Relaxed crystal structures

Mg2Al4Si5O18 (Cccm), relaxed in r2SCAN:
{"group": "Cccm", "cell": {"a": 9.721, "b": 17.09, "c": 9.37}, "sites": [["Mg", "8h", 0, 0.1624, 0.25], ["Al", "8k", 0.25, 0.25, 0.25], ["Al", "8l", 0.1916, 0.0508, 0], ["Si", "4a", 0, 0, 0.25], ["Si", "8l", 0.0781, 0.3071, 0], ["Si", "8l", 0.2381, 0.6355, 0], ["O", "8l", 0.0797, 0.6648, 0], ["O", "8l", 0.1851, 0.3774, 0], ["O", "8l", 0.2499, 0.5435, 0], ["O", "16m", 0.0836, 0.0625, 0.1511], ["O", "16m", 0.1028, 0.2524, 0.1413], ["O", "16m", 0.189, 0.1737, 0.3584]]}

MgZr2O5 (Cmcm), relaxed in r2SCAN:
{"group": "Cmcm", "cell": {"a": 3.975, "b": 10.375, "c": 10.458}, "sites": [["Mg", "4c", 0, 0.185, 0.25], ["Zr", "8f", 0, 0.1369, 0.5691], ["O", "4c", 0, 0.769, 0.25], ["O", "8f", 0, 0.0486, 0.1138], ["O", "8f", 0, 0.3048, 0.069]]}

MgZr2O5 (C2/c), relaxed in r2SCAN:
{"group": "C2/c", "cell": {"a": 11.758, "b": 5.144, "c": 6.75, "beta": 110.66}, "sites": [["Mg", "4a", 0, 0, 0], ["Zr", "8f", 0.1529, 0.4395, 0.2986], ["O", "4e", 0, 0.2084, 0.25], ["O", "8f", 0.105, 0.2983, -0.0217], ["O", "8f", 0.1833, 0.7585, 0.124]]}

CaZr2O5 (C2/c), no spin, relaxed in r2SCAN:
{"group": "C2/c", "cell": {"a": 12.069, "b": 5.384, "c": 6.814, "beta": 109.96}, "sites": [["Ca", "4a", 0, 0, 0], ["Zr", "8f", 0.1637, 0.4538, 0.3122], ["O", "4e", 0, 0.2876, 0.25], ["O", "8f", 0.1326, 0.2862, 0.001], ["O", "8f", 0.1832, 0.7482, 0.1177]]}
